Relaxed point defects in Sr3S4Ag2 (R-3m)

Each is one defect in a periodic cell, named by the atoms that it adds and removes. Nearby atoms may have rearranged, and its site needn't be the most stable one. Unless it was free, the lattice is the bulk crystal's, which may come from another functional.

One S vacancy (Ag14S27Sr21, charge +2), loosely relaxed in r2SCAN+rVV10:
62
Lattice="-10.6419 3.6865 0 -2.1284 11.0594 0 0 -4.9153 -13.9173" pbc="T T T"
S -4.255 -0.001 -12.212
S -10.645 3.7 -12.209
S -6.39 3.68 -12.208
S -8.497 7.366 -12.208
S -8.555 -0.025 -12.134
S -2.121 3.738 -12.14
S -4.216 7.344 -12.133
Sr -6.382 1.222 -10.516
Sr -2.135 1.235 -10.517
Sr -10.641 1.347 -10.534
Sr -4.348 4.848 -10.531
Sr -8.515 4.908 -10.496
Sr -10.537 8.546 -10.532
Sr -6.374 8.611 -10.513
S -2.098 -1.223 -8.811
S -8.544 2.45 -8.805
S -4.268 2.47 -8.805
S -6.353 6.116 -8.81
S -10.626 6.184 -8.808
S -8.515 9.81 -8.806
Ag -4.243 -0.008 -7.847
Ag -10.652 3.738 -7.841
Ag -6.412 3.655 -7.835
Ag -8.453 7.353 -7.835
Ag -7.974 0.303 -7.64
Ag -2.129 3.069 -7.638
Ag -4.808 7.697 -7.634
Ag -2.104 -1.066 -6.06
Ag -4.403 2.404 -6.056
Ag -8.564 2.599 -6.06
Ag -10.493 6.118 -6.054
Ag -8.387 9.736 -6.06
Ag -6.479 6.032 -6.048
Ag -2.129 6.144 -5.896
S -4.256 0.001 -5.155
S -2.132 3.706 -5.219
S -4.234 7.366 -5.221
S -10.657 11.043 -5.219
S -10.648 3.716 -5.14
S -6.408 3.665 -5.134
S -8.485 7.366 -5.136
Sr -6.399 1.208 -3.462
Sr -2.132 1.252 -3.466
Sr -4.271 4.904 -3.475
Sr -10.624 8.591 -3.475
Sr -6.356 8.601 -3.465
Sr -2.124 8.625 -3.482
Sr -8.513 4.911 -3.429
S -4.257 2.455 -1.752
S -2.125 6.151 -1.781
S -8.51 9.823 -1.758
S -4.245 9.834 -1.754
S -8.514 2.446 -1.741
S -10.644 6.147 -1.744
S -6.379 6.15 -1.747
Sr -10.642 3.687 -0.025
Sr -6.382 3.692 -0.028
Sr -2.129 3.691 -0.03
Sr -8.516 7.375 -0.021
Sr -4.242 7.371 -0.028
Sr -10.642 11.051 -0.031
Sr -6.378 11.053 -0.034

One S vacancy (Ag14S27Sr21, charge -2), relaxed in r2SCAN+rVV10:
62
Lattice="-10.6419 3.6865 0 -2.1284 11.0594 0 0 -4.9153 -13.9173" pbc="T T T"
Sr -10.58 -1.191 -13.877
Sr -4.213 2.479 -13.896
Sr -6.313 6.176 -13.893
S -8.403 0.064 -12.267
S -4.202 0.035 -12.193
S -6.321 3.723 -12.175
S -2.056 3.701 -12.204
S -10.581 3.771 -12.242
S -8.418 7.406 -12.242
S -4.191 7.432 -12.201
Sr -10.527 1.387 -10.514
Sr -10.474 8.619 -10.529
Sr -6.378 1.236 -10.375
Sr -2.054 1.265 -10.416
Sr -8.457 4.98 -10.428
Sr -4.153 4.965 -10.442
Sr -6.277 8.66 -10.418
S -2.014 -1.218 -8.784
S -4.193 2.397 -8.816
S -8.425 2.571 -8.773
S -10.619 6.233 -8.789
S -6.367 6.231 -8.824
S -8.421 9.835 -8.795
Ag -12.395 10.052 -8.748
Ag -4.17 -0.052 -7.806
Ag -10.572 3.751 -7.844
Ag -6.241 3.771 -7.789
Ag -8.5 7.416 -7.806
Ag -2.796 4.089 -7.536
Ag -4.227 6.42 -7.487
Ag -2.049 -1.327 -6.201
Ag -8.497 2.344 -6.216
Ag -10.736 6.2 -6.204
Ag -8.639 9.936 -6.237
Ag -4.344 2.345 -6.006
Ag -6.55 6.137 -5.99
Ag -1.932 6.215 -6.02
S -10.601 3.699 -5.153
S -4.245 -0.029 -5.126
S -6.412 3.678 -5.091
S -8.538 7.423 -5.115
S -10.616 11.08 -5.096
S -2.068 3.582 -4.983
S -4.305 7.473 -5.011
Sr -6.374 1.236 -3.468
Sr -2.083 1.172 -3.457
Sr -8.517 4.932 -3.474
Sr -4.215 4.941 -3.531
Sr -10.619 8.617 -3.454
Sr -6.396 8.64 -3.45
Sr -2.101 8.641 -3.476
S -8.478 2.492 -1.718
S -4.215 2.469 -1.74
S -10.593 6.161 -1.704
S -6.341 6.169 -1.744
S -2.096 6.174 -1.727
S -4.213 9.844 -1.683
S -8.472 9.872 -1.706
Sr -6.312 3.728 -0.021
Sr -2.086 3.722 -0.008
Sr -8.446 7.412 -0.002
Sr -10.595 11.107 -0.013

One S vacancy (Ag14S27Sr21, charge +1, atomic moments summing to 0.4 μB), loosely relaxed in r2SCAN+rVV10:
62
Lattice="-10.6419 3.6865 0 -2.1284 11.0594 0 0 -4.9153 -13.9173" pbc="T T T"
S -8.537 -0.015 -12.15
S -4.254 0 -12.183
S -10.642 3.685 -12.177
S -6.379 3.686 -12.179
S -8.513 7.373 -12.183
S -2.126 3.715 -12.148
S -4.229 7.357 -12.148
Sr -6.388 1.22 -10.455
Sr -2.13 1.233 -10.452
Sr -10.636 1.277 -10.465
Sr -4.294 4.889 -10.462
Sr -10.594 8.582 -10.466
Sr -6.378 8.602 -10.454
Sr -8.511 4.916 -10.446
S -2.112 -1.251 -8.771
S -8.533 2.442 -8.769
S -4.244 2.469 -8.77
S -6.355 6.138 -8.772
S -10.649 6.177 -8.767
S -8.53 9.826 -8.772
Ag -4.25 -0.01 -7.829
Ag -2.131 3.59 -7.755
Ag -10.648 3.713 -7.813
Ag -6.392 3.673 -7.809
Ag -8.486 7.361 -7.811
Ag -4.351 7.427 -7.745
Ag -10.527 11.122 -7.747
Ag -2.12 6.15 -6.442
Ag -2.124 -1.188 -6.072
Ag -4.287 2.442 -6.073
Ag -8.527 2.497 -6.071
Ag -10.608 6.14 -6.067
Ag -6.411 6.117 -6.067
Ag -8.478 9.805 -6.074
S -4.256 -0.002 -5.156
S -2.129 3.739 -5.193
S -4.211 7.348 -5.192
S -10.687 11.029 -5.193
S -10.644 3.695 -5.144
S -6.389 3.679 -5.143
S -8.506 7.371 -5.142
Sr -6.397 1.216 -3.482
Sr -2.13 1.246 -3.482
Sr -8.512 4.914 -3.459
Sr -4.246 4.92 -3.48
Sr -10.647 8.604 -3.479
Sr -6.362 8.595 -3.479
Sr -2.125 8.595 -3.482
S -8.509 2.454 -1.739
S -4.259 2.455 -1.742
S -10.646 6.145 -1.741
S -6.381 6.146 -1.738
S -2.123 6.146 -1.736
S -8.508 9.826 -1.747
S -4.247 9.832 -1.744
Sr -10.638 3.687 -0.016
Sr -6.381 3.693 -0.014
Sr -2.13 3.689 -0.017
Sr -8.515 7.37 -0.017
Sr -4.248 7.368 -0.018
Sr -10.64 11.057 -0.02
Sr -6.379 11.056 -0.022

One S vacancy (Ag14S27Sr21, charge -1, atomic moments summing to 0.5 μB), loosely relaxed in r2SCAN+rVV10:
62
Lattice="-10.6419 3.6865 0 -2.1284 11.0594 0 0 -4.9153 -13.9173" pbc="T T T"
Sr -4.219 2.47 -13.907
Sr -6.33 6.167 -13.914
S -4.214 0.037 -12.172
S -8.447 0.053 -12.248
S -6.326 3.714 -12.16
S -2.073 3.723 -12.19
S -10.6 3.756 -12.217
S -8.435 7.402 -12.212
S -4.191 7.403 -12.185
Sr -10.578 1.351 -10.511
Sr -4.183 4.946 -10.462
Sr -10.514 8.623 -10.524
Sr -6.4 1.218 -10.371
Sr -2.086 1.271 -10.403
Sr -8.473 4.965 -10.415
Sr -6.299 8.642 -10.406
S -2.047 -1.219 -8.78
S -8.496 2.52 -8.78
S -4.215 2.457 -8.773
S -10.642 6.244 -8.773
S -6.332 6.182 -8.777
S -8.459 9.824 -8.788
Ag -12.148 10.197 -8.525
Ag -4.2 -0.066 -7.815
Ag -6.379 3.689 -7.814
Ag -10.609 3.756 -7.837
Ag -8.511 7.416 -7.808
Ag -2.552 4.085 -7.671
Ag -4.112 6.492 -7.589
Ag -2.052 -1.318 -6.186
Ag -8.543 2.345 -6.2
Ag -10.722 6.207 -6.178
Ag -8.617 9.931 -6.214
Ag -4.303 2.405 -6.086
Ag -6.495 6.129 -6.058
Ag -1.988 6.161 -5.884
S -10.61 3.708 -5.153
S -4.23 -0.005 -5.148
S -6.378 3.692 -5.13
S -8.514 7.415 -5.134
S -4.264 7.413 -5.082
S -10.606 11.083 -5.107
S -2.099 3.643 -5.036
Sr -6.358 1.238 -3.479
Sr -2.095 1.205 -3.466
Sr -8.504 4.939 -3.488
Sr -4.233 4.935 -3.473
Sr -6.369 8.632 -3.477
Sr -2.091 8.635 -3.474
Sr -10.602 8.623 -3.449
S -8.468 2.497 -1.73
S -4.222 2.472 -1.726
S -10.603 6.169 -1.714
S -6.351 6.172 -1.735
S -2.095 6.174 -1.718
S -4.211 9.84 -1.705
S -8.464 9.859 -1.718
Sr -10.585 3.723 0.001
Sr -6.325 3.729 -0.007
Sr -2.101 3.722 -0.009
Sr -8.456 7.411 -0.006
Sr -10.592 11.102 -0.023

One Ag vacancy (Ag13S28Sr21, charge -1), loosely relaxed in r2SCAN+rVV10:
62
Lattice="-10.6419 3.6865 0 -2.1284 11.0594 0 0 -4.9153 -13.9173" pbc="T T T"
S -8.511 0.006 -12.193
S -4.261 -0.001 -12.182
S -10.647 3.682 -12.195
S -6.384 3.677 -12.192
S -2.136 3.698 -12.196
S -8.493 7.367 -12.202
S -4.259 7.375 -12.195
Sr -10.591 8.577 -10.469
Sr -10.666 1.232 -10.422
Sr -6.389 1.224 -10.422
Sr -2.127 1.243 -10.43
Sr -8.522 4.907 -10.432
Sr -4.274 4.935 -10.422
Sr -6.356 8.589 -10.393
S -2.05 6.096 -8.896
S -2.12 -1.205 -8.79
S -8.518 2.433 -8.772
S -4.256 2.469 -8.774
S -6.402 6.131 -8.795
S -10.648 6.154 -8.776
S -8.514 9.84 -8.77
Ag -4.229 -0.015 -7.813
Ag -10.646 3.683 -7.822
Ag -6.384 3.703 -7.819
Ag -8.49 7.368 -7.821
Ag -2.134 3.784 -7.724
Ag -10.749 11.015 -7.704
Ag -3.172 6.795 -6.96
Ag -2.108 -1.339 -6.207
Ag -6.282 6.204 -6.215
Ag -8.511 2.444 -6.101
Ag -4.247 2.462 -6.107
Ag -10.662 6.155 -6.109
Ag -8.539 9.844 -6.11
S -4.247 -0.012 -5.152
S -10.642 3.674 -5.153
S -6.381 3.712 -5.154
S -8.512 7.367 -5.158
S -2.135 3.663 -5.138
S -10.627 11.072 -5.126
S -4.337 7.421 -5.02
Sr -6.375 1.239 -3.492
Sr -2.126 1.214 -3.494
Sr -8.51 4.924 -3.498
Sr -4.232 4.909 -3.499
Sr -10.669 8.612 -3.531
Sr -6.44 8.628 -3.45
Sr -2.111 8.587 -3.495
S -8.513 2.468 -1.733
S -4.249 2.459 -1.733
S -10.639 6.149 -1.744
S -6.386 6.139 -1.733
S -2.123 6.142 -1.73
S -8.536 9.839 -1.723
S -4.252 9.821 -1.729
Sr -0.003 0.009 -0.007
Sr -6.373 3.684 -0.007
Sr -2.129 3.685 -0.005
Sr -8.524 7.375 -0.009
Sr -4.255 7.366 -0.008
Sr -10.643 11.061 -0.004
Sr -6.382 11.06 -0.007

One Sr vacancy (Ag14S28Sr20, charge -2), relaxed in r2SCAN+rVV10:
62
Lattice="-10.6419 3.6865 0 -2.1284 11.0594 0 0 -4.9153 -13.9173" pbc="T T T"
Sr -6.41 -1.249 -13.914
Sr -8.484 2.444 -13.916
Sr -6.383 6.141 -13.896
Sr -2.128 -1.177 -13.836
Sr -4.206 2.43 -13.831
Sr -10.683 6.117 -13.83
S -4.345 -0.053 -12.249
S -8.515 -0.002 -12.167
S -10.554 3.63 -12.25
S -6.371 3.693 -12.178
S -2.126 3.791 -12.25
S -8.507 7.357 -12.177
S -4.262 7.378 -12.175
Sr -6.322 1.223 -10.452
Sr -10.673 8.544 -10.452
Sr -10.662 1.287 -10.448
Sr -8.577 4.901 -10.445
Sr -4.213 4.861 -10.445
Sr -6.36 8.662 -10.443
S -8.518 2.451 -8.771
S -6.38 6.145 -8.799
S -2.113 6.134 -8.772
S -8.51 9.84 -8.775
S -2.124 -1.274 -8.738
S -4.285 2.476 -8.739
S -10.601 6.16 -8.738
Ag -4.173 0.043 -7.904
Ag -2.123 3.593 -7.905
Ag -10.719 3.731 -7.9
Ag -6.362 3.681 -7.844
Ag -8.521 7.358 -7.837
Ag -4.251 7.384 -7.838
Ag -10.638 11.057 -7.835
Ag -6.385 6.144 -6.151
Ag -2.126 -1.225 -6.124
Ag -8.54 2.493 -6.147
Ag -4.248 2.456 -6.127
Ag -10.648 6.145 -6.125
Ag -2.141 6.106 -6.141
Ag -8.474 9.839 -6.147
S -10.643 11.061 -5.15
S -4.254 -0.001 -5.129
S -10.643 3.683 -5.124
S -6.399 3.692 -5.12
S -2.123 3.684 -5.124
S -4.255 7.348 -5.118
S -8.498 7.387 -5.118
Sr -6.386 1.226 -3.47
Sr -2.126 1.232 -3.462
Sr -8.516 4.92 -3.466
Sr -4.246 4.898 -3.454
Sr -10.641 8.612 -3.467
Sr -6.37 8.603 -3.456
Sr -2.133 8.593 -3.465
S -8.523 2.441 -1.75
S -4.249 2.441 -1.726
S -6.364 6.138 -1.744
S -2.122 6.145 -1.729
S -10.644 6.164 -1.745
S -8.51 9.842 -1.732
S -4.26 9.828 -1.727
Sr -10.638 3.714 -0.002

One Sr vacancy (Ag14S28Sr20, charge -1, atomic moments summing to 0.8 μB), loosely relaxed in r2SCAN+rVV10:
62
Lattice="-10.6419 3.6865 0 -2.1284 11.0594 0 0 -4.9153 -13.9173" pbc="T T T"
Sr -6.381 6.146 -13.903
Sr -2.127 -1.173 -13.846
Sr -4.201 2.426 -13.843
Sr -10.685 6.113 -13.842
S -8.507 -0.001 -12.159
S -4.339 -0.05 -12.231
S -10.551 3.633 -12.238
S -6.368 3.693 -12.169
S -2.119 3.79 -12.237
S -8.509 7.36 -12.169
S -4.259 7.378 -12.171
Sr -6.323 1.219 -10.472
Sr -10.653 1.283 -10.479
Sr -8.568 4.907 -10.469
Sr -4.203 4.875 -10.476
Sr -10.66 8.559 -10.467
Sr -6.355 8.654 -10.47
S -6.366 6.124 -8.764
S -8.484 9.843 -8.752
S -2.115 -1.285 -8.697
S -8.521 2.463 -8.745
S -4.288 2.486 -8.696
S -2.113 6.137 -8.74
S -10.609 6.167 -8.703
Ag -2.113 3.608 -7.958
Ag -10.699 3.734 -7.952
Ag -4.125 0.065 -7.933
Ag -8.495 7.365 -7.874
Ag -4.233 7.359 -7.857
Ag -10.61 11.059 -7.854
Ag -6.383 3.684 -7.846
Ag -2.158 -1.248 -6.079
Ag -4.291 2.448 -6.075
Ag -8.571 2.475 -6.099
Ag -10.668 6.146 -6.09
Ag -6.418 6.141 -6.093
Ag -2.142 6.109 -6.09
Ag -8.494 9.835 -6.11
S -2.133 3.681 -5.15
S -10.646 11.06 -5.157
S -4.257 -0.001 -5.145
S -10.654 3.685 -5.145
S -6.393 3.683 -5.143
S -8.507 7.383 -5.133
S -4.262 7.355 -5.143
Sr -6.392 1.222 -3.464
Sr -2.129 1.233 -3.464
Sr -8.523 4.916 -3.471
Sr -4.242 4.901 -3.452
Sr -10.646 8.61 -3.468
Sr -6.377 8.6 -3.458
Sr -2.139 8.594 -3.469
S -8.525 2.441 -1.757
S -6.365 6.137 -1.757
S -10.644 6.163 -1.755
S -4.248 2.441 -1.736
S -2.124 6.147 -1.741
S -8.507 9.84 -1.738
S -4.264 9.827 -1.732
Sr -10.637 3.716 -0.011
Sr -6.4 3.669 -0.01
Sr -8.485 7.36 -0.01

One interstitial S atom (Ag14S29Sr21, charge -2), loosely relaxed in r2SCAN+rVV10:
64
Lattice="-10.6419 3.6865 0 -2.1284 11.0594 0 0 -4.9153 -13.9173" pbc="T T T"
Sr -6.366 -1.219 -13.893
Sr -2.144 -1.238 -13.876
S -8.532 0.02 -12.278
S -10.613 3.688 -12.265
S -6.389 3.678 -12.284
S -2.131 3.678 -12.266
S -4.253 0.013 -12.189
S -8.506 7.374 -12.197
S -4.269 7.359 -12.184
Sr -10.598 1.214 -10.502
Sr -6.394 1.285 -10.515
Sr -2.096 1.259 -10.512
Sr -8.538 4.883 -10.504
Sr -4.244 4.864 -10.517
Sr -10.685 8.612 -10.517
Sr -6.388 8.601 -10.237
S -1.929 -1.119 -8.994
S -6.375 5.909 -9
S -8.711 9.958 -9.017
S -4.217 2.416 -8.805
S -8.511 2.457 -8.804
S -2.177 6.135 -8.806
S -10.618 6.191 -8.804
Ag -4.244 0.043 -7.828
Ag -10.633 3.709 -7.82
Ag -6.363 3.655 -7.824
Ag -2.124 3.687 -7.815
Ag -4.237 7.334 -7.831
Ag -8.569 7.362 -7.831
Ag -10.666 11.048 -7.827
S -6.411 8.6 -6.997
Ag -2.096 -1.23 -6.117
Ag -8.514 2.457 -6.142
Ag -4.272 2.482 -6.126
Ag -10.65 6.118 -6.125
Ag -6.407 6.106 -6.123
Ag -2.104 6.157 -6.127
Ag -8.547 9.861 -6.124
S -10.662 3.638 -5.151
S -6.417 3.723 -5.153
S -2.128 3.69 -5.151
S -10.593 11.068 -5.15
S -4.25 0.219 -4.962
S -4.075 7.265 -4.963
S -8.708 7.255 -4.943
Sr -6.388 8.607 -3.694
Sr -6.384 1.274 -3.439
Sr -2.102 1.255 -3.443
Sr -8.541 4.874 -3.433
Sr -4.249 4.866 -3.443
Sr -10.682 8.616 -3.444
Sr -2.09 8.594 -3.435
S -6.385 6.132 -1.763
S -8.503 9.846 -1.762
S -4.257 9.825 -1.752
S -8.506 2.456 -1.69
S -4.251 2.472 -1.674
S -10.668 6.142 -1.686
S -2.115 6.126 -1.685
Sr -8.497 7.383 -0.08
Sr -4.272 7.364 -0.065
Sr -10.614 11.055 -0.022
Sr -6.38 11.061 -0.025
Sr -2.158 11.059 -0.022

One interstitial S atom (Ag14S29Sr21, charge -1, atomic moments summing to 0.8 μB), relaxed in r2SCAN+rVV10:
64
Lattice="-10.6419 3.6865 0 -2.1284 11.0594 0 0 -4.9153 -13.9173" pbc="T T T"
Sr -6.368 -1.218 -13.9
Sr -2.142 -1.242 -13.889
S -8.539 0.021 -12.256
S -6.394 3.681 -12.26
S -2.148 3.685 -12.257
S -4.252 0.001 -12.184
S -10.635 3.679 -12.243
S -8.507 7.377 -12.197
S -4.277 7.363 -12.178
Sr -10.633 1.219 -10.488
Sr -6.4 1.264 -10.516
Sr -2.112 1.269 -10.508
Sr -8.55 4.889 -10.511
Sr -4.27 4.877 -10.499
Sr -10.693 8.608 -10.527
Sr -6.391 8.6 -10.296
S -8.692 9.923 -8.972
S -1.978 -1.105 -8.894
S -6.427 5.945 -8.919
S -8.522 2.449 -8.807
S -4.237 2.417 -8.8
S -2.18 6.133 -8.806
S -10.622 6.197 -8.799
Ag -4.258 0.034 -7.819
Ag -6.375 3.629 -7.834
Ag -10.597 3.727 -7.833
Ag -2.132 3.685 -7.821
Ag -4.21 7.323 -7.834
Ag -8.548 7.393 -7.843
Ag -10.681 11.056 -7.838
S -6.394 8.602 -6.978
Ag -2.099 -1.249 -6.111
Ag -8.51 2.458 -6.137
Ag -4.265 2.517 -6.122
Ag -10.689 6.101 -6.125
Ag -6.392 6.11 -6.133
Ag -2.089 6.148 -6.12
Ag -8.564 9.878 -6.119
S -10.66 3.634 -5.158
S -6.404 3.724 -5.157
S -10.589 11.067 -5.152
S -2.119 3.697 -5.149
S -8.667 7.242 -5.054
S -4.207 0.2 -5.032
S -4.08 7.283 -4.991
Sr -6.381 8.599 -3.658
Sr -6.371 1.266 -3.455
Sr -10.652 8.606 -3.462
Sr -2.085 1.259 -3.439
Sr -8.529 4.871 -3.441
Sr -4.24 4.881 -3.439
Sr -2.077 8.593 -3.429
S -6.386 6.141 -1.767
S -8.49 9.839 -1.774
S -4.263 9.824 -1.755
S -8.495 2.455 -1.696
S -4.248 2.462 -1.695
S -10.647 6.147 -1.706
S -2.103 6.124 -1.696
Sr -8.5 7.381 -0.067
Sr -4.273 7.358 -0.051
Sr -0.027 0.004 -0.018
Sr -10.613 11.054 -0.016
Sr -6.385 11.061 -0.017

One interstitial Sr atom (Ag14S28Sr22, charge +2), relaxed in r2SCAN+rVV10:
64
Lattice="-10.6419 3.6865 0 -2.1284 11.0594 0 0 -4.9153 -13.9173" pbc="T T T"
S -4.33 -0.063 -12.259
S -10.714 3.647 -12.254
S -6.428 3.659 -12.257
S -8.558 -0.017 -12.24
S -2.209 3.665 -12.246
S -8.581 7.35 -12.19
S -4.313 7.355 -12.222
Sr -10.695 1.2 -10.571
Sr -6.436 1.209 -10.565
Sr -2.272 1.171 -10.631
Sr -8.574 4.838 -10.624
Sr -4.354 4.892 -10.55
Sr -10.776 8.609 -10.617
Sr -6.432 8.58 -10.554
S -10.912 6.045 -8.979
S -8.519 2.414 -8.874
S -4.359 2.449 -8.852
S -2.222 6.142 -8.858
S -2.176 -1.294 -8.825
S -6.549 6.129 -8.773
S -8.591 9.836 -8.847
Ag -10.546 3.637 -8.162
Ag -4.075 0.111 -7.942
Ag -2.383 3.798 -7.923
Ag -4.369 7.18 -7.904
Ag -10.845 11.084 -7.932
Ag -6.446 3.65 -7.846
Sr -8.927 7.323 -7.571
Ag -0.948 1.882 -6.466
Ag -1.409 -1.575 -6.374
Ag -6.267 8.792 -6.409
Ag -8.527 10.581 -6.4
Ag -8.55 2.438 -6.173
Ag -4.25 2.408 -6.129
Ag -6.321 5.97 -6.05
Ag -2.143 6.139 -6.132
S -6.385 3.594 -5.179
S -2.127 3.684 -5.195
S -10.68 11.049 -5.183
S -4.242 -0.016 -5.125
S -10.603 3.697 -5.147
S -4.243 7.349 -5.121
S -8.278 7.401 -4.939
Sr -8.484 4.878 -3.456
Sr -4.267 4.854 -3.468
Sr -10.609 8.575 -3.507
Sr -6.42 1.198 -3.437
Sr -2.135 1.207 -3.432
Sr -2.114 8.587 -3.425
Sr -6.332 8.62 -3.239
S -4.285 2.417 -1.768
S -10.651 6.122 -1.792
S -2.141 6.104 -1.799
S -8.538 2.433 -1.747
S -6.378 6.093 -1.735
S -8.548 9.824 -1.725
S -4.228 9.837 -1.712
Sr -2.161 3.652 -0.076
Sr -8.556 7.338 -0.051
Sr -0.025 -0.002 -0.037
Sr -6.424 3.644 -0.048
Sr -4.275 7.329 -0.044
Sr -10.697 11.03 -0.043
Sr -6.424 11.054 -0.02

One interstitial Sr atom (Ag14S28Sr22, charge +1, atomic moments summing to 0.6 μB), relaxed in r2SCAN+rVV10:
64
Lattice="-10.6419 3.6865 0 -2.1284 11.0594 0 0 -4.9153 -13.9173" pbc="T T T"
S -4.322 -0.052 -12.256
S -8.56 -0.017 -12.258
S -10.704 3.646 -12.275
S -6.43 3.644 -12.277
S -2.208 3.667 -12.26
S -8.583 7.35 -12.202
S -4.314 7.349 -12.227
Sr -10.686 1.198 -10.578
Sr -6.434 1.207 -10.561
Sr -2.248 1.191 -10.626
Sr -8.578 4.832 -10.632
Sr -4.359 4.882 -10.554
Sr -10.785 8.61 -10.607
Sr -6.43 8.584 -10.528
S -10.87 6.082 -8.965
S -2.116 -1.237 -8.926
S -8.513 2.41 -8.877
S -4.347 2.435 -8.858
S -6.545 6.053 -8.882
S -2.257 6.152 -8.86
S -8.657 9.839 -8.904
Ag -10.551 3.634 -8.169
Ag -4.055 0.094 -7.931
Ag -2.389 3.809 -7.905
Ag -4.416 7.235 -7.92
Ag -10.841 11.064 -7.931
Ag -6.429 3.672 -7.829
Sr -8.82 7.322 -7.562
Ag -0.948 1.879 -6.472
Ag -1.445 -1.567 -6.372
Ag -6.262 8.807 -6.434
Ag -8.516 10.557 -6.399
Ag -8.555 2.442 -6.187
Ag -4.258 2.384 -6.133
Ag -2.186 6.174 -6.145
Ag -6.261 6.011 -6.022
S -6.387 3.612 -5.176
S -2.133 3.687 -5.191
S -10.673 11.053 -5.183
S -4.251 0.006 -5.065
S -10.607 3.686 -5.141
S -4.203 7.344 -5.019
S -8.365 7.347 -4.878
Sr -4.259 4.847 -3.457
Sr -10.627 8.576 -3.505
Sr -6.421 1.203 -3.438
Sr -2.134 1.206 -3.432
Sr -8.497 4.862 -3.446
Sr -2.105 8.588 -3.415
Sr -6.348 8.604 -3.273
S -4.284 2.417 -1.752
S -10.664 6.118 -1.772
S -2.137 6.101 -1.773
S -8.534 2.43 -1.728
S -6.382 6.08 -1.728
S -8.551 9.826 -1.724
S -4.24 9.831 -1.711
Sr -2.165 3.649 -0.062
Sr -8.554 7.336 -0.066
Sr -4.28 7.327 -0.053
Sr -6.418 3.643 -0.035
Sr -10.691 11.027 -0.043
Sr -6.424 11.047 -0.021
Sr -2.166 11.055 -0.039

S in place of one Ag atom (Ag13S29Sr21, charge +1), loosely relaxed in r2SCAN+rVV10:
63
Lattice="-10.6419 3.6865 0 -2.1284 11.0594 0 0 -4.9153 -13.9173" pbc="T T T"
Sr -2.161 -1.217 -13.911
Sr -8.527 2.462 -13.902
Sr -4.278 2.46 -13.916
Sr -2.146 6.132 -13.907
Sr -10.673 6.162 -13.911
Sr -6.413 6.164 -13.907
S -8.536 0.012 -12.177
S -4.288 0.008 -12.18
S -10.669 3.705 -12.195
S -6.425 3.695 -12.183
S -2.163 3.69 -12.178
S -8.545 7.384 -12.175
S -4.299 7.391 -12.188
Sr -6.401 1.241 -10.453
Sr -2.156 1.237 -10.455
Sr -10.702 1.27 -10.494
Sr -4.323 4.931 -10.488
Sr -10.665 8.604 -10.461
Sr -8.562 4.936 -10.442
Sr -6.435 8.62 -10.426
S -2.19 6.178 -8.861
S -2.162 -1.236 -8.78
S -8.553 2.448 -8.767
S -4.274 2.496 -8.773
S -6.421 6.162 -8.771
S -10.716 6.174 -8.746
S -8.595 9.885 -8.712
Ag -4.222 0.037 -7.88
Ag -10.819 11.135 -7.883
Ag -10.737 3.711 -7.824
Ag -6.385 3.743 -7.831
Ag -2.249 3.828 -7.816
Ag -8.555 7.334 -7.85
Ag -4.202 7.31 -7.733
Ag -8.516 2.493 -6.171
S -11.748 9.492 -6.166
Ag -8.154 9.645 -6.174
Ag -2.156 -1.273 -6.111
Ag -4.237 2.474 -6.121
Ag -10.589 6.068 -6.106
Ag -6.392 6.16 -6.094
S -6.414 3.639 -5.169
S -2.108 3.721 -5.191
S -4.235 0.078 -5.143
S -10.644 3.646 -5.144
S -8.542 7.363 -5.112
S -4.334 7.397 -5.139
S -10.645 11.04 -5.145
Sr -8.517 4.891 -3.461
Sr -4.282 4.964 -3.502
Sr -2.217 8.584 -3.476
Sr -6.34 1.244 -3.421
Sr -2.102 1.202 -3.439
Sr -10.6 8.549 -3.364
Sr -6.396 8.616 -3.447
S -8.538 2.431 -1.765
S -4.248 2.479 -1.759
S -2.139 6.136 -1.755
S -10.651 6.129 -1.714
S -6.403 6.147 -1.731
S -8.535 9.85 -1.719
S -4.278 9.842 -1.715
Sr -6.407 3.686 -0.004

S in place of one Sr atom (Ag14S29Sr20, charge +2), loosely relaxed in r2SCAN+rVV10:
63
Lattice="-10.6419 3.6865 0 -2.1284 11.0594 0 0 -4.9153 -13.9173" pbc="T T T"
Sr -10.671 6.109 -13.87
S -8.457 0.004 -12.18
S -10.603 3.646 -12.233
S -2.131 3.723 -12.212
S -8.494 7.419 -12.195
S -4.28 7.381 -12.169
S -6.355 3.658 -12.141
S -3.942 0.181 -11.815
Sr -10.65 1.275 -10.535
Sr -8.592 4.917 -10.52
Sr -4.201 4.874 -10.489
Sr -10.672 8.569 -10.498
Sr -6.499 1.266 -10.395
Sr -6.415 8.494 -10.424
S -2.66 0.967 -10.342
S -3.815 2.048 -9.068
S -2.206 -1.045 -8.895
S -8.573 2.458 -8.755
S -6.322 6.104 -8.793
S -10.62 6.172 -8.772
S -2.157 6.21 -8.798
S -8.513 9.826 -8.79
Ag -10.758 3.777 -7.937
Ag -8.498 7.302 -7.824
Ag -4.244 7.277 -7.775
Ag -10.666 11.015 -7.811
Ag -1.743 3.939 -7.71
Ag -4.528 -0.043 -7.587
Ag -6.957 3.989 -7.63
Ag -2.143 -1.188 -6.26
Ag -8.71 2.348 -6.074
Ag -10.566 6.07 -6.101
Ag -8.658 9.725 -6.07
Ag -6.388 6.248 -5.985
Ag -2.136 6.2 -5.991
Ag -4.265 2.468 -5.934
S -10.69 3.68 -5.176
S -6.369 3.674 -5.211
S -2.151 3.685 -5.2
S -4.262 7.49 -5.217
S -4.261 0.008 -5.132
S -8.518 7.365 -5.119
S -10.648 11.054 -5.121
Sr -2.111 1.245 -3.457
Sr -8.509 4.897 -3.476
Sr -4.258 4.948 -3.476
Sr -6.397 1.229 -3.448
Sr -10.649 8.6 -3.442
Sr -6.398 8.621 -3.431
Sr -2.132 8.624 -3.434
S -8.525 2.45 -1.751
S -10.616 6.137 -1.762
S -4.239 2.514 -1.708
S -6.333 6.135 -1.706
S -2.159 6.141 -1.73
S -8.514 9.845 -1.737
S -4.264 9.854 -1.742
Sr -6.482 3.634 -0.084
Sr -10.638 3.704 -0.003
Sr -2.017 3.677 -0.012
Sr -8.49 7.385 -0.013
Sr -4.215 7.463 -0.004
Sr -6.393 11.061 0
